Relaxed point defects in Sn2Bi2Te5 (P-3m1)

Each is one defect in a periodic cell, named by the atoms that it adds and removes. Nearby atoms may have rearranged, and its site needn't be the most stable one. Unless it was free, the lattice is the bulk crystal's, which may come from another functional.

One Te vacancy (Bi14Sn14Te34, charge +2), relaxed in r2SCAN+rVV10:
62
Lattice="-8.8601 7.673 0 -11.0751 -3.8365 0 -2.215 3.8365 17.7618" pbc="T T T"
Te -13.263 0.011 0.017
Te -8.844 -0.013 0.018
Te -4.445 0.002 0.025
Te -0.004 0.006 0.022
Te -15.516 3.823 0.03
Te -11.081 3.845 0.018
Te -6.657 3.842 0.045
Sn -8.901 2.5 1.749
Sn -17.787 2.617 1.75
Sn -4.353 2.573 1.76
Sn -11.142 6.416 1.843
Sn -11.09 -1.274 1.875
Sn -6.634 -1.321 1.863
Sn -13.26 2.591 1.854
Te -11.089 1.29 3.709
Te -6.637 1.313 3.738
Te -2.233 1.288 3.693
Te -17.723 5.125 3.712
Te -13.298 5.117 3.73
Te -15.516 1.275 3.759
Te -8.863 5.107 3.763
Bi -13.495 0.129 5.623
Bi -8.691 0.118 5.57
Bi -8.875 7.469 5.592
Bi -4.371 -0.007 5.776
Bi -11.129 3.788 5.783
Bi -15.549 3.916 5.781
Bi -6.667 3.844 5.857
Te -15.526 6.462 7.445
Te -8.909 2.537 7.468
Te -13.371 2.559 7.468
Te -4.44 2.578 7.477
Te -11.068 6.368 7.455
Te -6.701 6.436 7.476
Te -11.034 1.227 10.321
Te -15.471 1.261 10.323
Te -6.613 1.269 10.315
Te -17.701 5.13 10.306
Te -13.247 5.099 10.307
Te -8.827 5.1 10.317
Te -11.011 8.954 10.307
Bi -13.268 -0.017 12.014
Bi -15.483 3.822 11.997
Bi -11.056 3.833 12.001
Bi -6.628 3.826 12
Bi -17.696 7.656 12.017
Bi -13.275 7.664 11.981
Bi -8.84 7.667 11.998
Te -4.43 2.54 14.092
Te -13.288 2.559 14.098
Te -8.851 2.571 14.098
Te -19.915 6.38 14.097
Te -15.486 6.372 14.099
Te -11.059 6.395 14.076
Te -6.632 6.393 14.076
Sn -4.449 5.125 15.843
Sn -11.051 1.257 15.862
Sn -17.706 5.099 15.882
Sn -13.247 5.117 15.861
Sn -8.859 5.113 15.87
Sn -15.495 8.946 15.853
Sn -11.063 8.959 15.881

One Te vacancy (Bi14Sn14Te34, charge -2), loosely relaxed in r2SCAN+rVV10:
62
Lattice="-8.8601 7.673 0 -11.0751 -3.8365 0 -2.215 3.8365 17.7618" pbc="T T T"
Sn -6.682 -1.271 1.925
Sn -11.035 -1.249 1.856
Sn -13.378 2.595 1.857
Sn -8.938 2.614 1.907
Sn -4.505 2.605 1.92
Sn -11.034 6.378 1.881
Sn -17.697 2.517 1.954
Te -11.117 1.318 3.585
Te -8.875 5.083 3.635
Te -15.515 1.308 3.662
Te -6.66 1.314 3.661
Te -17.738 5.105 3.667
Te -13.308 5.129 3.659
Te -2.157 1.389 3.761
Bi -9.164 -0.017 5.738
Bi -4.585 0.086 5.778
Bi -15.507 3.787 5.828
Bi -11.19 3.797 5.81
Bi -6.627 3.812 5.814
Bi -9.012 7.748 5.88
Bi -12.292 -0.839 6.252
Te -13.318 2.475 7.407
Te -8.933 2.53 7.424
Te -4.432 2.579 7.393
Te -15.723 6.44 7.377
Te -11.206 6.402 7.439
Te -6.674 6.409 7.481
Te -15.457 1.276 10.282
Te -11.035 1.261 10.265
Te -6.613 1.286 10.292
Te -17.711 5.145 10.271
Te -13.279 5.135 10.264
Te -8.823 5.126 10.272
Te -10.996 8.981 10.263
Bi -13.264 -0.012 12.007
Bi -15.506 3.836 11.989
Bi -6.627 3.844 11.984
Bi -11.083 3.858 11.958
Bi -17.69 7.692 12.007
Bi -13.269 7.682 12.009
Bi -8.834 7.686 12.012
Te -13.277 2.576 14.018
Te -8.86 2.573 14.02
Te -4.419 2.573 14.021
Te -19.921 6.408 14.037
Te -15.479 6.428 14.017
Te -11.064 6.421 14.036
Te -6.63 6.412 14.02
Sn -11.077 1.314 15.893
Sn -17.709 5.109 15.924
Sn -13.288 5.1 15.884
Sn -8.817 5.123 15.917
Sn -4.424 5.12 15.934
Sn -15.533 8.979 15.901
Sn -11.067 8.986 15.895
Te -13.309 0.03 17.72
Te -15.495 3.862 17.717
Te -11.062 3.856 17.707
Te -6.639 3.857 17.724
Te -17.723 7.702 17.702
Te -13.287 7.722 17.746
Te -8.821 7.673 17.709

One Te vacancy (Bi14Sn14Te34, charge -1, atomic moments summing to 0.7 μB), relaxed in r2SCAN+rVV10:
62
Lattice="-8.8601 7.673 0 -11.0751 -3.8365 0 -2.215 3.8365 17.7618" pbc="T T T"
Te -11.056 3.845 0.012
Sn -11.06 -1.28 1.836
Sn -11.06 6.351 1.846
Sn -6.666 -1.258 1.902
Sn -13.337 2.56 1.867
Sn -8.877 2.622 1.927
Sn -4.532 2.57 1.868
Sn -17.672 2.547 1.958
Te -15.499 1.276 3.674
Te -11.107 1.268 3.659
Te -6.668 1.289 3.692
Te -2.237 1.305 3.655
Te -17.729 5.13 3.693
Te -13.294 5.115 3.67
Te -8.848 5.132 3.705
Bi -4.513 0.021 5.746
Bi -9.062 -0.008 5.822
Bi -15.511 3.777 5.77
Bi -11.111 3.824 5.777
Bi -6.606 3.865 5.766
Bi -9.032 7.913 5.766
Bi -12.787 -0.401 5.905
Te -13.277 2.439 7.392
Te -8.873 2.565 7.425
Te -4.337 2.576 7.381
Te -15.624 6.413 7.402
Te -11.134 6.426 7.408
Te -6.722 6.456 7.409
Te -15.471 1.275 10.287
Te -11.04 1.255 10.287
Te -6.604 1.28 10.296
Te -17.714 5.13 10.297
Te -13.268 5.108 10.282
Te -8.828 5.123 10.295
Te -11.008 8.957 10.3
Bi -13.28 -0.011 12.011
Bi -15.505 3.823 12
Bi -11.075 3.849 11.978
Bi -6.635 3.841 11.994
Bi -17.706 7.678 12.008
Bi -13.275 7.671 12.003
Bi -8.842 7.678 12.037
Te -13.28 2.56 14.049
Te -4.428 2.558 14.043
Te -8.846 2.562 14.056
Te -19.929 6.404 14.057
Te -15.494 6.405 14.052
Te -11.07 6.405 14.06
Te -6.633 6.394 14.056
Sn -11.063 1.301 15.918
Sn -17.713 5.11 15.911
Sn -13.295 5.089 15.885
Sn -8.841 5.111 15.908
Sn -4.409 5.11 15.934
Sn -15.515 8.954 15.901
Sn -11.084 8.979 15.889
Te -13.294 0.005 17.742
Te -15.506 3.844 17.739
Te -6.638 3.841 17.745
Te -11.069 3.85 17.75
Te -17.714 7.679 17.744
Te -8.872 7.676 17.759

One Bi vacancy (Bi13Sn14Te35, charge -3), relaxed in r2SCAN+rVV10:
62
Lattice="-8.8601 7.673 0 -11.0751 -3.8365 0 -2.215 3.8365 17.7618" pbc="T T T"
Sn -11.082 -1.277 1.914
Sn -17.727 2.565 1.914
Sn -13.297 2.555 1.887
Sn -11.076 6.39 1.927
Sn -6.754 -1.287 1.972
Sn -4.382 2.481 1.956
Sn -8.823 2.637 1.964
Te -15.519 1.28 3.673
Te -11.078 1.289 3.669
Te -6.657 1.275 3.672
Te -2.217 1.273 3.676
Te -17.772 5.116 3.68
Te -13.3 5.119 3.672
Te -8.851 5.139 3.677
Bi -13.193 -0.054 5.818
Bi -8.949 -0.033 5.823
Bi -15.619 3.766 5.804
Bi -6.647 3.933 5.825
Bi -11.09 3.967 5.815
Bi -13.223 7.626 5.82
Te -11.085 -1.339 7.4
Te -4.417 2.543 7.45
Te -13.331 2.585 7.42
Te -8.884 2.598 7.446
Te -15.557 6.387 7.44
Te -6.756 6.425 7.368
Te -11.031 6.454 7.381
Te -15.465 1.274 10.28
Te -11.04 1.291 10.28
Te -6.603 1.276 10.292
Te -17.686 5.102 10.282
Te -13.255 5.104 10.299
Te -8.826 5.112 10.291
Te -11.023 8.941 10.287
Bi -13.289 0.005 11.989
Bi -15.474 3.839 12.005
Bi -11.047 3.821 12.008
Bi -6.62 3.842 12.011
Bi -17.711 7.669 11.991
Bi -13.264 7.658 12.007
Bi -8.839 7.672 12.014
Te -13.278 2.555 14.023
Te -8.849 2.552 14.023
Te -4.428 2.566 14.019
Te -19.92 6.388 14.023
Te -15.497 6.396 14.019
Te -11.065 6.399 14.028
Te -6.634 6.398 14.033
Sn -11.066 1.291 15.921
Sn -17.719 5.121 15.914
Sn -13.285 5.104 15.916
Sn -8.837 5.104 15.928
Sn -4.423 5.1 15.912
Sn -11.041 8.937 15.918
Sn -15.479 8.95 15.928
Te -15.503 3.842 17.725
Te -11.075 3.826 17.715
Te -6.629 3.836 17.724
Te -2.216 3.835 17.73
Te -17.713 7.673 17.728
Te -13.295 7.676 17.725
Te -8.866 7.688 17.709

One Sn vacancy (Bi14Sn13Te35, charge -2), relaxed in r2SCAN+rVV10:
62
Lattice="-8.8601 7.673 0 -11.0751 -3.8365 0 -2.215 3.8365 17.7618" pbc="T T T"
Te -11.077 -3.798 0.006
Te -13.265 -0.018 0.011
Te -8.901 -0.018 0.007
Te -6.65 3.832 0.018
Sn -6.713 -1.293 1.861
Sn -13.263 2.514 1.869
Sn -8.894 2.523 1.863
Sn -17.759 2.61 1.872
Sn -4.4 2.572 1.866
Sn -11.072 6.452 1.872
Te -11.088 1.248 3.675
Te -15.513 1.285 3.68
Te -6.652 1.295 3.671
Te -2.191 1.307 3.671
Te -17.747 5.132 3.675
Te -13.301 5.129 3.658
Te -8.869 5.12 3.675
Bi -13.294 0.023 5.731
Bi -8.86 0 5.711
Bi -4.353 0.041 5.666
Bi -11.125 3.753 5.657
Bi -6.664 3.846 5.738
Bi -15.596 3.905 5.68
Bi -8.903 7.687 5.72
Te -11.092 -1.268 7.429
Te -13.331 2.565 7.421
Te -8.906 2.566 7.416
Te -4.466 2.571 7.428
Te -15.542 6.418 7.404
Te -11.112 6.402 7.413
Te -6.69 6.412 7.43
Te -15.465 1.273 10.311
Te -11.038 1.266 10.313
Te -6.609 1.276 10.312
Te -17.69 5.103 10.321
Te -13.262 5.106 10.305
Te -8.827 5.104 10.323
Te -11.036 8.942 10.318
Bi -13.248 -0.022 12.046
Bi -15.5 3.817 12.028
Bi -11.073 3.849 12.037
Bi -6.617 3.839 12.039
Bi -17.714 7.665 12.024
Bi -13.277 7.66 12.024
Bi -8.845 7.659 12.053
Te -13.294 2.554 14.066
Te -8.852 2.554 14.06
Te -4.424 2.556 14.058
Te -19.931 6.405 14.053
Te -15.492 6.39 14.068
Te -11.073 6.385 14.054
Te -6.63 6.388 14.062
Sn -11.078 1.282 15.924
Sn -13.273 5.108 15.929
Sn -4.426 5.118 15.938
Sn -15.495 8.95 15.899
Sn -17.626 5.048 15.978
Sn -8.95 5.077 15.981
Sn -11.039 9.044 15.988
Te -6.653 3.834 17.755
Te -17.72 7.675 17.759
Te -13.293 7.683 17.758

One interstitial Te atom (Bi14Sn14Te36, charge -2), loosely relaxed in r2SCAN+rVV10:
64
Lattice="-8.8601 7.673 0 -11.0751 -3.8365 0 -2.215 3.8365 17.7618" pbc="T T T"
Sn -8.988 2.658 1.639
Sn -13.194 2.433 1.748
Sn -6.642 -1.199 1.772
Sn -17.676 2.613 1.816
Sn -4.474 2.634 1.837
Sn -11.099 6.401 1.794
Sn -11.208 -1.355 1.916
Te -6.887 1.555 3.224
Te -13.107 4.825 3.348
Te -8.852 5.15 3.54
Te -11.001 1.218 3.599
Te -2.345 1.244 3.641
Te -15.481 1.373 3.586
Te -17.688 5.159 3.595
Te -5.374 -0.414 5.29
Bi -13.245 0.038 5.63
Bi -10.976 3.822 5.599
Bi -6.564 3.883 5.62
Bi -8.842 7.751 5.592
Bi -8.468 -0.046 5.838
Bi -15.355 4.216 5.797
Te -6.622 6.43 7.216
Te -11.127 -1.249 7.312
Te -13.232 2.651 7.322
Te -8.765 2.554 7.356
Te -10.744 6.231 7.424
Te -4.377 2.942 7.489
Bi -13.431 7.566 7.987
Te -16.164 6.051 8.128
Te -11.068 1.239 10.248
Te -15.539 1.333 10.306
Te -13.327 5.021 10.341
Te -8.81 5.062 10.335
Te -11.08 8.869 10.329
Te -6.687 1.272 10.35
Te -17.932 4.922 10.494
Bi -13.338 -0.002 11.961
Bi -11.071 3.78 12.004
Bi -17.819 7.597 12.036
Bi -15.577 3.763 12.113
Bi -6.67 3.839 12.054
Bi -8.979 7.543 12.139
Bi -13.345 7.626 12.076
Te -13.302 2.495 13.993
Te -8.924 2.547 13.986
Te -4.438 2.522 13.986
Te -19.995 6.363 14.028
Te -15.56 6.396 14.037
Te -11.194 6.301 14.083
Te -6.706 6.337 14.079
Sn -15.551 8.982 15.832
Sn -11.083 1.242 15.908
Sn -17.756 5.116 15.886
Sn -13.362 5.06 15.859
Sn -8.924 5.08 15.92
Sn -4.417 5.072 15.884
Sn -11.134 8.939 15.852
Te -13.435 7.711 17.526
Te -15.522 3.717 17.6
Te -8.895 7.713 17.641
Te -11.121 3.786 17.707
Te -2.209 3.813 17.662
Te -6.667 3.853 17.667
Te -17.722 7.68 17.675

One interstitial Te atom (Bi14Sn14Te36, charge -1, atomic moments summing to 0.7 μB), loosely relaxed in r2SCAN+rVV10:
64
Lattice="-8.8601 7.673 0 -11.0751 -3.8365 0 -2.215 3.8365 17.7618" pbc="T T T"
Sn -13.218 2.5 1.74
Sn -8.92 2.623 1.665
Sn -6.625 -1.237 1.754
Sn -17.695 2.605 1.805
Sn -4.478 2.619 1.82
Sn -11.099 6.387 1.778
Sn -11.219 -1.348 1.91
Te -6.825 1.475 3.273
Te -13.156 4.902 3.356
Te -8.861 5.132 3.546
Te -11.004 1.244 3.623
Te -2.362 1.239 3.643
Te -15.501 1.373 3.588
Te -17.694 5.16 3.588
Te -14.362 7.13 5.497
Bi -13.276 0.043 5.595
Bi -11.029 3.847 5.606
Bi -6.612 3.834 5.592
Bi -8.847 7.739 5.56
Bi -8.697 -0.04 5.824
Bi -15.439 4.065 5.813
Te -6.681 6.363 7.23
Te -11.195 -1.26 7.321
Te -13.254 2.634 7.342
Te -8.835 2.563 7.354
Te -4.397 2.958 7.484
Te -10.702 6.255 7.463
Te -16.195 6.06 8.082
Bi -13.277 7.656 8.073
Te -11.069 1.24 10.24
Te -15.522 1.331 10.305
Te -6.673 1.283 10.333
Te -13.292 5.043 10.328
Te -8.796 5.051 10.332
Te -11.062 8.903 10.347
Te -17.852 4.955 10.394
Bi -13.325 0.022 11.979
Bi -11.051 3.776 11.988
Bi -17.796 7.612 12.01
Bi -15.541 3.776 12.086
Bi -6.647 3.835 12.052
Bi -13.342 7.64 12.088
Bi -8.945 7.551 12.114
Te -13.291 2.523 14.002
Te -8.907 2.539 13.987
Te -4.422 2.534 14.01
Te -19.975 6.368 14.009
Te -15.548 6.394 14.028
Te -11.153 6.319 14.053
Te -6.682 6.354 14.053
Sn -11.107 8.948 15.849
Sn -15.53 8.969 15.832
Sn -11.079 1.247 15.89
Sn -17.746 5.108 15.866
Sn -13.336 5.078 15.873
Sn -8.91 5.078 15.903
Sn -4.414 5.09 15.882
Te -15.514 3.758 17.61
Te -13.39 7.7 17.554
Te -8.881 7.708 17.644
Te -13.284 -0.009 17.664
Te -11.115 3.796 17.688
Te -6.655 3.851 17.665
Te -17.717 7.665 17.668

One interstitial Bi atom (Bi15Sn14Te35, charge +3), loosely relaxed in r2SCAN+rVV10:
64
Lattice="-8.8601 7.673 0 -11.0751 -3.8365 0 -2.215 3.8365 17.7618" pbc="T T T"
Te -13.302 -0.012 0.008
Te -19.91 3.833 -0.001
Te -11.084 3.842 0.003
Sn -11.092 -1.278 1.821
Sn -6.601 -1.3 1.789
Sn -8.921 2.53 1.79
Sn -17.728 2.552 1.836
Sn -4.457 2.603 1.797
Sn -11.077 6.418 1.814
Sn -13.278 2.564 1.879
Te -6.658 1.27 3.637
Te -2.264 1.313 3.623
Te -17.688 5.142 3.611
Te -8.88 5.091 3.608
Te -11.084 1.25 3.662
Te -15.535 1.291 3.657
Te -13.27 5.138 3.658
Bi -8.869 7.688 5.339
Bi -6.676 3.757 5.641
Bi -8.797 0.01 5.688
Bi -13.424 0.054 5.668
Bi -4.514 0.085 5.672
Bi -11.054 3.714 5.678
Bi -15.429 3.943 5.663
Te -6.631 6.388 7.248
Te -11.125 -1.21 7.284
Te -11.144 6.37 7.264
Te -8.873 2.544 7.417
Te -13.327 2.58 7.407
Te -4.497 2.579 7.426
Te -15.525 6.424 7.436
Bi -8.856 7.671 8.885
Te -15.442 1.254 10.328
Te -11.062 1.289 10.346
Te -13.266 5.081 10.316
Te -6.607 1.253 10.358
Te -8.81 5.036 10.471
Te -17.646 5.138 10.492
Te -11.093 8.957 10.507
Bi -13.263 0.075 12.116
Bi -8.881 0.12 12.083
Bi -15.417 3.748 12.085
Bi -11.14 3.823 12.072
Bi -6.511 3.781 12.09
Bi -13.364 7.562 12.094
Bi -8.853 7.658 12.419
Te -4.4 2.542 14.099
Te -13.274 2.559 14.123
Te -8.849 2.584 14.095
Te -19.917 6.416 14.148
Te -15.525 6.369 14.101
Te -11.101 6.365 14.142
Te -6.595 6.361 14.13
Sn -17.718 5.091 15.945
Sn -8.84 5.114 15.937
Sn -15.517 8.941 15.88
Sn -11.068 8.955 15.923
Sn -11.013 1.306 15.972
Sn -13.335 5.131 15.967
Sn -4.405 5.067 15.961
Te -6.634 3.845 17.747
Te -11.073 3.836 17.759
Te -17.708 7.662 17.755
Te -8.886 7.673 17.759

One interstitial Bi atom (Bi15Sn14Te35, charge +2, atomic moments summing to 0.7 μB), loosely relaxed in r2SCAN+rVV10:
64
Lattice="-8.8601 7.673 0 -11.0751 -3.8365 0 -2.215 3.8365 17.7618" pbc="T T T"
Te -13.3 -0.009 0
Te -11.075 3.838 0.003
Te -8.858 7.665 -0.002
Sn -11.093 -1.279 1.823
Sn -6.607 -1.294 1.795
Sn -8.908 2.549 1.795
Sn -17.726 2.553 1.842
Sn -4.466 2.603 1.805
Sn -11.076 6.422 1.826
Sn -13.283 2.566 1.862
Te -15.549 1.318 3.628
Te -11.078 1.276 3.642
Te -6.644 1.284 3.616
Te -2.254 1.314 3.634
Te -8.877 5.105 3.629
Te -17.708 5.152 3.623
Te -13.275 5.132 3.661
Bi -8.877 7.723 5.413
Bi -6.658 3.771 5.647
Bi -8.809 0.05 5.679
Bi -13.409 0.094 5.66
Bi -4.505 0.086 5.673
Bi -11.056 3.743 5.673
Bi -15.435 3.946 5.663
Te -11.139 -1.165 7.236
Te -11.191 6.353 7.317
Te -6.613 6.373 7.255
Te -13.323 2.588 7.406
Te -8.866 2.567 7.418
Te -4.477 2.584 7.423
Te -15.533 6.438 7.428
Bi -8.853 7.677 8.893
Te -15.464 1.247 10.333
Te -11.069 1.262 10.341
Te -13.258 5.07 10.323
Te -6.612 1.243 10.359
Te -17.583 5.164 10.434
Te -8.794 4.989 10.521
Te -11.119 8.978 10.501
Bi -13.28 0.062 12.112
Bi -8.879 0.09 12.088
Bi -15.425 3.746 12.084
Bi -6.526 3.736 12.1
Bi -11.127 3.779 12.078
Bi -13.36 7.559 12.094
Bi -8.847 7.619 12.338
Te -13.289 2.547 14.146
Te -4.386 2.512 14.132
Te -8.854 2.557 14.117
Te -19.92 6.404 14.129
Te -15.518 6.374 14.098
Te -11.089 6.354 14.129
Te -6.607 6.359 14.121
Sn -17.718 5.088 15.93
Sn -8.843 5.115 15.932
Sn -4.396 5.068 15.95
Sn -15.512 8.937 15.899
Sn -11.069 8.951 15.915
Sn -11.024 1.285 15.965
Sn -13.328 5.127 15.961
Te -11.074 3.837 17.76
Te -6.636 3.843 17.754
Te -17.718 7.668 17.758
Te -8.862 7.678 17.759

One interstitial Sn atom (Bi14Sn15Te35, charge +4), relaxed in r2SCAN+rVV10:
64
Lattice="-8.8601 7.673 0 -11.0751 -3.8365 0 -2.215 3.8365 17.7618" pbc="T T T"
Te -13.293 -0.015 0.003
Te -11.091 3.824 0.007
Te -6.673 3.82 0.012
Sn -11.087 -1.286 1.829
Sn -6.6 -1.312 1.798
Sn -8.944 2.534 1.78
Sn -17.742 2.556 1.828
Sn -4.459 2.602 1.803
Sn -11.1 6.432 1.821
Sn -13.303 2.539 1.89
Te -11.096 1.269 3.648
Te -6.676 1.28 3.643
Te -2.269 1.32 3.609
Te -17.691 5.13 3.609
Te -8.879 5.054 3.59
Te -15.55 1.3 3.663
Te -13.264 5.125 3.655
Bi -8.885 7.682 5.337
Bi -13.455 0.049 5.687
Bi -8.811 -0.002 5.684
Bi -4.511 0.074 5.663
Bi -11.056 3.728 5.705
Bi -6.721 3.758 5.669
Bi -15.438 3.935 5.662
Te -6.701 6.419 7.243
Te -11.148 -1.298 7.282
Te -11.091 6.406 7.279
Te -8.896 2.521 7.442
Te -13.335 2.579 7.409
Te -4.505 2.565 7.418
Te -15.528 6.431 7.418
Sn -8.858 7.67 8.882
Te -15.43 1.27 10.336
Te -11.043 1.314 10.32
Te -13.269 5.075 10.331
Te -6.603 1.254 10.356
Te -17.701 5.099 10.476
Te -8.78 5.125 10.473
Te -11.021 8.925 10.516
Bi -13.217 0.074 12.089
Bi -8.882 0.107 12.054
Bi -15.42 3.76 12.095
Bi -11.126 3.838 12.073
Bi -6.478 3.785 12.073
Bi -13.356 7.57 12.095
Bi -8.836 7.662 12.42
Te -13.254 2.549 14.116
Te -4.385 2.532 14.098
Te -8.837 2.565 14.112
Te -15.533 6.383 14.103
Te -11.102 6.376 14.147
Te -6.589 6.352 14.146
Te -19.916 6.452 14.166
Sn -17.696 5.077 15.937
Sn -8.847 5.123 15.929
Sn -15.491 8.969 15.87
Sn -11.051 8.95 15.93
Sn -10.99 1.298 15.982
Sn -13.339 5.143 15.957
Sn -4.402 5.07 15.955
Te -13.263 0.011 17.748
Te -11.075 3.836 17.758
Te -6.641 3.849 17.754
Te -17.702 7.68 17.751

One interstitial Sn atom (Bi14Sn15Te35, charge +2), relaxed in r2SCAN+rVV10:
64
Lattice="-8.8601 7.673 0 -11.0751 -3.8365 0 -2.215 3.8365 17.7618" pbc="T T T"
Te -13.302 -0.015 0.01
Te -19.919 3.832 0
Te -11.082 3.84 0.004
Sn -11.096 -1.278 1.827
Sn -6.61 -1.293 1.798
Sn -8.906 2.533 1.797
Sn -17.728 2.554 1.836
Sn -4.455 2.593 1.804
Sn -11.079 6.409 1.822
Sn -13.285 2.565 1.862
Te -6.661 1.268 3.629
Te -2.264 1.304 3.633
Te -17.687 5.143 3.618
Te -8.88 5.095 3.614
Te -15.53 1.29 3.652
Te -11.084 1.257 3.654
Te -13.277 5.133 3.654
Bi -8.867 7.682 5.384
Bi -6.654 3.769 5.648
Bi -13.391 0.046 5.675
Bi -8.823 0.026 5.695
Bi -4.514 0.054 5.685
Bi -11.075 3.741 5.681
Bi -15.443 3.913 5.676
Te -6.63 6.381 7.25
Te -11.121 -1.215 7.283
Te -11.137 6.375 7.265
Te -13.325 2.574 7.42
Te -8.879 2.563 7.42
Te -4.483 2.572 7.43
Te -15.542 6.416 7.442
Sn -8.856 7.67 8.884
Te -15.456 1.263 10.323
Te -11.057 1.269 10.341
Te -6.606 1.262 10.344
Te -13.253 5.09 10.31
Te -8.811 5.04 10.469
Te -17.655 5.133 10.494
Te -11.091 8.965 10.505
Bi -13.284 0.063 12.109
Bi -8.859 0.095 12.079
Bi -15.419 3.779 12.074
Bi -11.115 3.806 12.062
Bi -6.543 3.789 12.083
Bi -13.348 7.592 12.08
Bi -8.855 7.66 12.377
Te -4.405 2.541 14.104
Te -13.273 2.56 14.13
Te -8.85 2.579 14.105
Te -19.917 6.414 14.143
Te -15.516 6.375 14.104
Te -11.104 6.363 14.136
Te -6.596 6.367 14.122
Sn -17.715 5.098 15.935
Sn -8.837 5.115 15.932
Sn -15.51 8.941 15.897
Sn -11.067 8.952 15.922
Sn -11.027 1.304 15.965
Sn -13.327 5.124 15.958
Sn -4.408 5.075 15.954
Te -6.634 3.848 17.747
Te -11.074 3.837 17.759
Te -17.711 7.664 17.754
Te -8.877 7.676 17.756

One interstitial Sn atom (Bi14Sn15Te35, charge +3, atomic moments summing to 0.6 μB), relaxed in r2SCAN+rVV10:
64
Lattice="-8.8601 7.673 0 -11.0751 -3.8365 0 -2.215 3.8365 17.7618" pbc="T T T"
Te -13.299 -0.015 0.007
Te -11.085 3.831 0.007
Te -6.669 3.831 0.002
Sn -11.091 -1.282 1.827
Sn -6.605 -1.303 1.797
Sn -8.927 2.534 1.788
Sn -17.736 2.556 1.83
Sn -4.46 2.596 1.802
Sn -11.093 6.422 1.82
Sn -13.294 2.551 1.878
Te -11.09 1.262 3.649
Te -6.671 1.273 3.635
Te -2.271 1.313 3.617
Te -17.691 5.139 3.61
Te -8.88 5.073 3.599
Te -15.54 1.294 3.655
Te -13.273 5.129 3.653
Bi -8.876 7.685 5.36
Bi -13.43 0.049 5.68
Bi -8.817 0.012 5.688
Bi -4.517 0.066 5.671
Bi -11.071 3.734 5.692
Bi -6.689 3.763 5.653
Bi -15.444 3.925 5.666
Te -6.664 6.398 7.247
Te -11.137 -1.25 7.281
Te -11.116 6.392 7.271
Te -8.887 2.543 7.428
Te -13.339 2.577 7.417
Te -4.497 2.569 7.426
Te -15.536 6.424 7.43
Sn -8.859 7.672 8.88
Te -15.438 1.265 10.33
Te -11.048 1.291 10.332
Te -6.6 1.257 10.346
Te -13.258 5.081 10.321
Te -17.677 5.114 10.488
Te -8.794 5.08 10.474
Te -11.056 8.945 10.516
Bi -13.248 0.071 12.106
Bi -8.865 0.099 12.067
Bi -15.415 3.768 12.087
Bi -11.118 3.822 12.069
Bi -6.504 3.784 12.078
Bi -13.351 7.581 12.09
Bi -8.843 7.658 12.397
Te -4.394 2.537 14.102
Te -13.262 2.559 14.124
Te -8.843 2.572 14.11
Te -15.522 6.377 14.106
Te -11.102 6.369 14.144
Te -6.588 6.359 14.138
Te -19.914 6.433 14.157
Sn -17.703 5.086 15.938
Sn -8.842 5.119 15.93
Sn -15.5 8.955 15.882
Sn -11.058 8.951 15.927
Sn -11.008 1.298 15.972
Sn -13.33 5.135 15.958
Sn -4.401 5.075 15.955
Te -6.636 3.849 17.749
Te -11.074 3.836 17.758
Te -22.129 7.675 17.757
Te -17.708 7.673 17.753
